Relaxed structures from a DFT study of one Al atom on free-standing monolayer h-BN with a single N vacancy

They can include metastable forms and reference structures, such as a clean host or a free molecule. Learned potentials proposed many of the starting structures, and made any amorphous part.

A slab (AlB36N35), relaxed in r2SCAN+rVV10:
72
Lattice="14.9964 0 0 -7.4982 12.9873 0 0 0 14" pbc="T T F"
B -3.723 9.359 5.839
N -3.707 10.798 5.789
B -4.941 11.511 5.85
B -2.469 11.531 5.842
B 6.245 0.719 5.947
N -3.75 6.497 5.947
B 9.997 7.219 5.94
N -2.475 8.64 5.886
N -4.987 8.659 5.881
B -1.225 9.365 5.929
N -6.202 10.828 5.93
N -1.222 10.81 5.89
N -4.981 12.944 5.93
N -2.494 12.976 5.886
B 3.752 0.701 5.97
B 8.732 0.73 6.012
N 6.226 2.163 6.012
N 8.72 2.175 6.011
B 7.473 2.895 6.02
N 9.974 4.347 6.008
B 8.727 5.067 6.017
B 11.232 5.059 6.006
N 8.737 6.513 6.006
B -2.486 7.199 5.956
N 0.022 8.645 6.031
B 8.767 9.386 5.966
B 0.02 11.54 5.963
N -0.004 12.985 5.955
N 9.978 0.011 6.089
N 3.722 2.134 6.132
B 4.973 2.876 6.104
B 9.964 2.905 6.055
N 7.477 4.341 6.051
N 12.477 4.34 6.083
B -1.254 5.03 6.131
B 6.231 5.06 6.129
N -1.239 6.475 6.051
B 0.012 7.198 6.091
B 7.494 7.241 6.1
N 7.511 8.696 6.129
B 1.27 9.377 6.094
N 1.271 10.822 6.057
B 2.515 11.557 6.138
B 11.204 0.75 6.227
N 11.201 2.191 6.169
B 12.45 2.909 6.224
N -0.01 4.287 6.249
N 4.982 4.322 6.171
B 1.238 5.018 6.244
B 3.73 5.03 6.235
N 1.257 6.471 6.187
N 3.753 6.491 6.245
N 6.246 6.511 6.169
B 2.506 7.211 6.213
B 5.006 7.241 6.235
N 2.522 8.662 6.19
B 3.771 9.405 6.247
B 1.258 0.526 6.307
B 2.452 2.809 6.277
N 2.476 4.275 6.281
N 5.033 8.705 6.282
B 6.291 9.458 6.277
N 3.78 10.852 6.254
B 7.671 11.634 6.307
N 1.184 2.027 6.392
B -0.05 2.837 6.398
N 6.334 10.948 6.394
B 5.016 11.611 6.401
N 12.427 0.053 6.489
N 13.665 2.198 6.487
B 13.567 0.825 6.936
Al -7.459 12.965 8.211

A slab (AlB36N35), relaxed in r2SCAN+rVV10:
72
Lattice="14.9964 0 0 -7.4982 12.9873 0 0 0 14" pbc="T T F"
N 4.996 0 5.939
N 7.497 0 5.89
N 9.998 0 5.94
B 6.247 0.722 5.911
B 8.747 0.722 5.911
N 6.247 2.165 5.916
N 8.747 2.165 5.916
B 4.997 2.886 5.943
B 7.497 2.886 5.909
B 9.997 2.886 5.943
N -2.5 4.328 5.95
N 2.497 4.328 5.95
N 4.997 4.329 5.919
N 7.497 4.329 5.908
N 9.997 4.329 5.918
B 1.248 5.05 5.944
B -1.251 5.05 5.944
B 3.748 5.05 5.918
B 6.247 5.051 5.91
B 8.747 5.051 5.91
B 11.246 5.05 5.917
N -3.751 6.494 5.895
N -1.251 6.493 5.896
N 1.248 6.493 5.896
N 3.748 6.494 5.897
N 6.247 6.494 5.914
N 8.746 6.494 5.914
B -2.501 7.215 5.89
B -0.001 7.215 5.886
B 2.498 7.215 5.891
B 4.998 7.216 5.912
B 7.497 7.216 5.938
B 9.996 7.216 5.911
N -5.001 8.66 5.938
N -2.502 8.659 5.888
N -0.001 8.658 5.871
N 2.499 8.659 5.889
N 4.998 8.66 5.939
B -3.751 9.38 5.931
B -1.252 9.38 5.88
B 1.249 9.38 5.881
B 3.748 9.38 5.933
N -1.252 10.823 5.885
N 1.249 10.823 5.886
B -2.502 11.545 5.931
B -0.002 11.545 5.884
B 2.499 11.545 5.932
B 3.749 0.722 6.025
B 11.244 0.722 6.026
N 3.748 2.165 6.007
N 11.246 2.165 6.008
B 2.499 2.887 6.031
B 12.495 2.887 6.032
N -0.001 4.327 5.988
N 7.497 8.659 5.999
B 6.247 9.379 6.021
B 8.747 9.379 6.02
N -3.753 10.824 5.972
N 3.75 10.824 5.975
B -0.001 2.891 6.12
B -4.996 11.542 6.108
B 4.993 11.542 6.109
N -1.251 2.168 6.168
N 1.248 2.168 6.167
N -6.247 10.821 6.156
N 6.244 10.821 6.157
N -4.997 12.985 6.16
N 4.995 12.985 6.161
B 7.497 11.479 6.446
B 1.305 0.753 6.451
B 13.688 0.753 6.453
Al 7.498 12.981 8.129

A slab (AlB36N35), relaxed in r2SCAN+rVV10:
72
Lattice="14.9964 0 0 -7.4982 12.9873 0 0 0 14" pbc="T T F"
B 1.074 0.715 5.747
B 3.677 0.691 5.794
B 6.239 0.693 5.813
B 8.79 0.692 5.83
B 14.003 0.695 5.774
N 3.734 2.134 5.806
N 6.255 2.135 5.83
B 4.998 2.85 5.838
N 1.273 10.813 5.824
B 0.011 11.528 5.825
B 2.537 11.524 5.821
N -5.126 12.966 5.796
N -2.538 12.97 5.81
N 0.017 12.969 5.812
N 2.573 12.967 5.824
N 5.173 12.956 5.839
B 11.35 0.691 5.854
N -1.187 2.135 5.948
N 8.779 2.133 5.863
N 11.302 2.127 5.896
N 1.235 2.152 5.862
B 7.516 2.85 5.873
B 10.035 2.849 5.906
B 0.021 2.909 5.923
B 2.494 2.861 5.858
N 0.016 4.339 5.949
N 2.506 4.309 5.894
N 5.007 4.295 5.887
N 7.516 4.293 5.932
B 1.268 5.049 5.922
B 3.76 5.024 5.901
B 6.262 5.014 5.94
N 1.265 6.49 5.92
N 3.763 6.47 5.923
B 0.013 7.211 5.929
B 2.517 7.203 5.911
N 2.519 8.647 5.89
N 0.011 8.654 5.897
B -1.246 9.373 5.906
B 1.267 9.37 5.866
B 3.773 9.361 5.913
N -1.251 10.815 5.855
N 3.788 10.804 5.854
B -2.517 11.529 5.861
B 12.547 2.85 5.956
N -2.471 4.301 5.984
N 10.025 4.293 5.961
B -1.236 5.048 5.972
B 8.769 5.014 5.98
B 11.271 5.023 5.988
N -3.735 6.472 6.01
N -1.239 6.49 5.966
N 6.263 6.458 6.004
N 8.764 6.459 6.047
B -2.492 7.208 5.985
B 5.015 7.184 5.973
B 10.009 7.193 6.047
N 5.017 8.63 5.993
N -2.498 8.652 5.968
B -3.753 9.373 6.007
N -3.772 10.818 5.951
B -5.041 11.534 6.012
B 5.048 11.508 5.951
B 7.514 7.178 6.077
N 10 8.642 6.075
B 6.264 9.337 6.123
N 7.51 8.622 6.173
B 8.75 9.366 6.175
N 6.266 10.788 6.206
N 8.741 10.815 6.28
B 7.495 11.505 6.587
Al 6.276 12.376 8.253

A slab (AlB36N35), relaxed in r2SCAN+rVV10:
72
Lattice="14.9964 0 0 -7.4982 12.9873 0 0 0 14" pbc="T T F"
B 1.167 0.552 5.757
N 1.178 2.043 5.801
N 3.725 2.145 5.825
B 2.447 2.817 5.804
N 2.475 4.282 5.814
N 4.985 4.327 5.847
B 3.729 5.035 5.821
N 1.251 6.474 5.847
N 3.751 6.495 5.814
B 2.5 7.21 5.817
B 5.003 7.243 5.837
N 2.511 8.66 5.809
N 5.027 8.709 5.823
B 3.759 9.399 5.808
N 3.761 10.843 5.835
N 6.317 10.966 5.84
B 7.612 11.758 5.787
N 7.494 0.002 5.925
B 3.735 0.708 5.88
B 6.24 0.721 5.914
N 6.233 2.167 5.904
B 4.977 2.881 5.857
N -0.007 4.29 5.948
B 1.237 5.021 5.859
B 6.235 5.062 5.893
N 6.246 6.514 5.882
B 0.005 7.2 5.901
B 7.493 7.244 5.929
N 0.01 8.648 5.892
N 7.502 8.701 5.917
B -1.238 9.37 5.938
B 1.258 9.377 5.854
B 6.282 9.461 5.861
N -1.237 10.816 5.931
N 1.258 10.823 5.877
B -2.483 11.538 5.945
B 0.008 11.543 5.911
B 2.504 11.552 5.896
B 5 11.581 5.938
N -5.008 12.959 5.884
N -2.504 12.981 5.915
N 9.992 0.007 5.978
B 8.738 0.728 5.969
N 8.734 2.172 6.006
B -0.021 2.833 6.012
B 7.482 2.894 5.954
N 7.485 4.341 5.953
B -1.248 5.028 6.007
B 8.736 5.065 6.001
N -1.245 6.476 5.97
N 8.739 6.513 5.989
N 11.245 6.494 6.029
B -2.493 7.203 5.999
B 9.995 7.227 6.015
N -2.488 8.647 5.985
N -5 8.675 6.015
B -3.735 9.371 6.001
B 8.75 9.419 5.984
N -3.724 10.81 5.981
N -6.235 10.871 5.977
B -4.96 11.529 5.953
B 11.228 0.734 6.11
B 9.983 2.895 6.079
N 9.985 4.338 6.06
N 12.494 4.316 6.078
B 11.244 5.048 6.058
N 12.485 0.009 6.19
N 11.231 2.169 6.168
B 12.496 2.871 6.172
N 13.746 2.138 6.277
B 13.721 0.711 6.578
Al 6.337 12.2 8.243

A slab (AlB36N35), relaxed in r2SCAN+rVV10:
72
Lattice="14.9964 0 0 -7.4982 12.9873 0 0 0 14" pbc="T T F"
Al 0 0.024 5.789
B 7.498 11.333 7.087
N 6.259 10.736 7.539
N 8.735 10.736 7.541
N 2.347 0.012 7.596
N 12.647 0.012 7.595
B -5.067 11.527 7.61
B 5.064 11.527 7.607
N 4.94 0.008 7.696
N 7.497 0.007 7.724
N 10.055 0.008 7.694
B 3.658 0.721 7.704
B 6.221 0.717 7.736
B 8.773 0.717 7.736
B 11.336 0.721 7.702
B 1.084 0.827 7.679
B 13.911 0.827 7.679
B -2.533 11.552 7.745
B 2.531 11.552 7.742
N 3.709 2.159 7.85
N 6.233 2.156 7.803
N 8.761 2.156 7.803
B 6.251 9.33 7.811
B 8.743 9.33 7.814
N -3.791 10.837 7.757
N -1.266 10.841 7.802
N 1.264 10.841 7.8
N 3.788 10.836 7.751
B -0.001 11.553 7.768
N 11.286 2.159 7.85
B 4.977 2.871 7.881
B 7.497 2.869 7.851
B 10.017 2.871 7.882
N 7.497 4.306 7.947
N 4.997 8.638 7.945
N 7.497 8.608 7.876
B -3.769 9.389 7.887
B -1.259 9.401 7.913
B 1.256 9.401 7.91
B 3.767 9.388 7.881
B 2.483 2.9 8.02
B 12.511 2.9 8.021
N 4.986 4.311 7.988
N 10.008 4.311 7.991
B 6.243 5.026 7.989
B 8.752 5.026 7.992
N 6.243 6.466 8.018
N 8.751 6.466 8.021
B 4.998 7.2 8.017
B 7.497 7.179 7.981
B 9.996 7.2 8.023
N 9.997 8.638 7.951
N -2.511 8.679 7.964
N -0.001 8.686 7.977
N 2.508 8.679 7.958
N -1.223 2.203 8.055
N 1.221 2.204 8.055
B -0.001 2.954 8.14
N -2.494 4.34 8.118
N 2.491 4.34 8.114
B 3.744 5.05 8.061
B 11.25 5.05 8.065
N -3.747 6.492 8.072
N -1.254 6.525 8.127
N 1.252 6.525 8.124
N 3.745 6.492 8.065
B -2.507 7.236 8.06
B -0.001 7.246 8.083
B 2.505 7.236 8.055
N -0.001 4.379 8.211
B -1.255 5.085 8.166
B 1.253 5.085 8.164

A slab (AlB36N35), relaxed in r2SCAN+rVV10:
72
Lattice="14.9964 0 0 -7.4982 12.9873 0 0 0 14" pbc="T T F"
Al -0.001 0 5.871
B 1.305 0.754 7.551
B 13.689 0.754 7.55
B 7.497 11.48 7.55
N -1.25 2.168 7.838
N 1.249 2.168 7.839
N -6.247 10.821 7.84
N 6.245 10.821 7.839
N -4.997 12.986 7.841
N 4.995 12.986 7.84
B -0.001 2.891 7.887
B -4.996 11.542 7.89
B 4.994 11.542 7.889
B 3.749 0.722 7.977
B 11.245 0.722 7.976
N 3.748 2.164 7.998
N 11.247 2.164 7.997
B 2.499 2.887 7.975
B 12.495 2.887 7.974
N -0.001 4.327 8.02
N 7.497 8.659 7.995
B 6.247 9.379 7.974
B 8.747 9.379 7.974
N -3.752 10.824 8.024
N 3.751 10.824 8.023
N 4.996 0 8.062
N 7.497 0 8.111
N 9.998 0 8.061
B 6.247 0.722 8.091
B 8.748 0.722 8.091
N 6.247 2.164 8.087
N 8.747 2.164 8.087
B 4.997 2.886 8.061
B 7.497 2.886 8.093
B 9.997 2.886 8.06
N -2.499 4.328 8.056
N 2.498 4.328 8.056
N 4.997 4.329 8.084
N 7.497 4.329 8.093
N 9.997 4.329 8.084
B -1.251 5.05 8.062
B 1.249 5.05 8.062
B 3.748 5.05 8.086
B 6.248 5.051 8.09
B 8.747 5.051 8.09
B 11.246 5.05 8.086
N -3.75 6.494 8.105
N -1.251 6.493 8.108
N 1.249 6.493 8.108
N 3.748 6.494 8.104
N 6.248 6.494 8.082
N 8.747 6.494 8.083
B -2.501 7.215 8.11
B -0.001 7.215 8.116
B 2.499 7.215 8.11
B 4.998 7.216 8.085
B 7.497 7.216 8.057
B 9.996 7.216 8.086
N -5.001 8.66 8.057
N -2.501 8.659 8.11
N -0.001 8.658 8.129
N 2.499 8.659 8.109
N 4.999 8.66 8.056
B -3.751 9.38 8.065
B -1.251 9.38 8.118
B 1.249 9.38 8.118
B 3.749 9.38 8.064
N -1.252 10.823 8.113
N 1.25 10.823 8.112
B -2.501 11.545 8.068
B -0.001 11.545 8.115
B 2.499 11.545 8.067

A slab (AlB36N35), relaxed in r2SCAN+rVV10:
72
Lattice="14.9964 0 0 -7.4982 12.9873 0 0 0 14" pbc="T T F"
Al 0.007 0.002 5.79
B 13.539 0.841 7.076
N 12.401 0.069 7.526
N 13.639 2.213 7.526
N 1.157 2.043 7.603
B -0.076 2.852 7.604
N 6.307 10.964 7.601
B 4.989 11.627 7.604
B 1.231 0.541 7.688
B 2.426 2.825 7.715
N -0.036 4.303 7.748
N 2.449 4.291 7.707
B 1.212 5.034 7.747
B 3.703 5.046 7.749
N 3.726 6.506 7.738
B 4.98 7.257 7.747
N 5.007 8.721 7.705
B 3.744 9.42 7.747
B 6.265 9.473 7.711
N 3.753 10.867 7.749
B 7.643 11.651 7.69
B 11.178 0.765 7.789
N 11.175 2.206 7.845
B 12.424 2.924 7.786
N 4.955 4.337 7.812
N 1.23 6.487 7.803
N 6.22 6.527 7.809
B 2.479 7.227 7.776
N 2.495 8.678 7.804
N 9.951 0.026 7.924
N 3.696 2.15 7.861
B 4.947 2.892 7.886
B 9.938 2.92 7.948
N 7.45 4.356 7.933
N 12.451 4.356 7.919
B -1.28 5.046 7.866
B 6.205 5.075 7.852
N -1.265 6.491 7.943
B -0.014 7.214 7.903
B 7.467 7.257 7.88
N 7.484 8.711 7.854
B 1.243 9.392 7.906
N 1.244 10.837 7.949
B 2.488 11.573 7.87
B 3.725 0.717 8.029
B 8.706 0.746 7.995
N 6.199 2.179 7.983
N 8.693 2.191 7.991
B 7.446 2.91 7.973
N 9.947 4.363 7.986
B 8.701 5.083 7.969
B 11.205 5.075 7.989
N 8.71 6.529 7.975
N 11.219 6.513 8.042
B -2.513 7.215 8.036
B 9.971 7.235 8.045
N -0.004 8.66 7.967
B 8.74 9.402 8.021
B -0.007 11.556 8.044
N 4.977 0.004 8.117
N 7.467 0.014 8.051
B 6.218 0.735 8.055
N -2.502 8.656 8.11
N 9.983 8.674 8.107
B -1.252 9.38 8.071
N -6.23 10.844 8.063
N -1.249 10.826 8.115
B -4.968 11.526 8.148
N -5.008 12.96 8.069
B -3.75 9.374 8.156
N -3.734 10.813 8.21
B -2.495 11.547 8.162

A slab (AlB36N35), relaxed in r2SCAN+rVV10:
72
Lattice="14.9964 0 0 -7.4982 12.9873 0 0 0 14" pbc="T T F"
Al 6.229 12.359 5.765
B 7.478 11.531 7.437
N 8.724 10.838 7.741
N 7.494 8.644 7.834
B 8.735 9.388 7.841
N 6.251 10.81 7.819
N 8.749 6.48 7.931
B 7.498 7.199 7.907
B 9.993 7.214 7.946
N 9.984 8.663 7.938
B 6.249 9.358 7.89
N -1.202 2.152 8.005
B 0.006 2.928 8.018
B 12.532 2.868 8
N -2.486 4.32 7.969
N 2.491 4.329 8.035
N 4.992 4.315 8.047
N 7.501 4.312 8.017
N 10.009 4.313 7.998
N 0.001 4.358 7.984
B 3.744 5.044 8.036
B 6.247 5.034 8.007
B 8.754 5.034 7.981
B 11.256 5.043 7.977
B -1.251 5.068 7.979
B 1.252 5.069 8.014
N -1.255 6.51 8.006
N 1.25 6.51 8.037
N 3.747 6.49 8.032
N 6.248 6.479 7.961
N 11.246 6.492 7.973
B -2.507 7.228 8.006
B -0.003 7.231 8.049
B 4.999 7.204 8
N -2.513 8.672 8.047
N 5.002 8.651 8.008
B -3.769 9.394 8.013
B -5.055 11.555 8.004
B 11.334 0.711 8.136
N 11.286 2.147 8.072
N 1.22 2.172 8.087
N 3.719 2.155 8.145
N 6.24 2.155 8.128
N 8.764 2.152 8.104
B 2.479 2.881 8.082
B 4.983 2.871 8.107
B 7.501 2.869 8.082
B 10.02 2.868 8.057
B 2.502 7.223 8.059
N -0.005 8.673 8.11
N 2.503 8.666 8.111
B -1.261 9.392 8.112
B 1.251 9.389 8.146
B 3.757 9.38 8.097
N -3.787 10.838 8.073
B 5.03 11.529 8.068
N 2.359 0.002 8.201
N 4.946 0.004 8.188
N 7.5 0.002 8.188
N 10.055 0 8.179
B 1.062 0.738 8.235
B 3.663 0.713 8.187
B 6.225 0.714 8.172
B 8.774 0.712 8.16
B 13.99 0.714 8.206
N -1.266 10.835 8.17
N 1.257 10.832 8.199
N 3.771 10.823 8.171
B -2.532 11.549 8.157
B -0.004 11.548 8.193
B 2.521 11.544 8.198
N 5.157 12.976 8.162

A slab (AlB36N35), relaxed in r2SCAN+rVV10:
72
Lattice="14.9964 0 0 -7.4982 12.9873 0 0 0 14" pbc="T T F"
B 13.848 1.981 5.768
Al 14.17 0.329 7.028
N -1.203 2.325 7.216
B 7.465 11.392 7.509
B 12.484 2.926 7.612
N 4.986 12.886 7.643
B 11.288 0.664 7.736
N 11.281 2.142 7.693
B 0.042 2.96 7.706
N 8.737 10.777 7.714
B 1.225 0.742 7.838
N 1.252 2.191 7.831
B -5.029 11.527 7.837
N 8.764 2.141 7.936
B 10.02 2.855 7.861
N -2.499 4.335 7.872
N 10.007 4.302 7.942
B 8.74 9.342 7.915
N 6.228 10.753 7.873
B 4.961 11.489 7.868
N -5.045 12.983 7.894
N 2.511 12.965 7.923
B 3.727 0.708 7.971
B 6.243 0.702 8.017
B 8.76 0.696 7.958
N 6.252 2.144 8.037
N 3.743 2.151 8.027
B 2.512 2.893 7.995
B 7.511 2.859 8.011
N 0.007 4.353 7.978
B 8.754 5.019 8.02
B 11.242 5.042 7.961
B -1.253 5.063 7.967
N 11.244 6.48 8.041
B 9.992 7.194 8.036
N 7.496 8.618 8.017
N 9.991 8.636 7.998
B 6.24 9.327 8.045
B -3.764 9.369 7.999
N -3.775 10.815 7.952
B -2.519 11.532 8.008
B 2.495 11.523 8.04
N -2.519 12.975 7.998
N -0.002 12.971 8.019
B 5.003 2.866 8.07
N 2.502 4.325 8.11
N 5.001 4.306 8.13
N 7.505 4.301 8.05
B 6.255 5.022 8.117
B 1.259 5.058 8.118
N -1.257 6.493 8.084
N 6.25 6.462 8.149
N 8.751 6.462 8.053
B -2.51 7.211 8.066
B 7.499 7.18 8.081
N -2.513 8.652 8.069
B -1.262 9.372 8.104
N -1.267 10.814 8.072
N 1.238 10.808 8.117
N 3.728 10.777 8.074
B -0.01 11.53 8.07
B 3.756 5.036 8.166
N 1.245 6.489 8.206
N 3.747 6.473 8.228
B -0.006 7.212 8.16
B 2.498 7.201 8.232
B 4.999 7.185 8.196
N 2.488 8.637 8.228
N 4.992 8.622 8.178
N -0.012 8.651 8.171
B 3.739 9.348 8.172
B 1.242 9.368 8.179
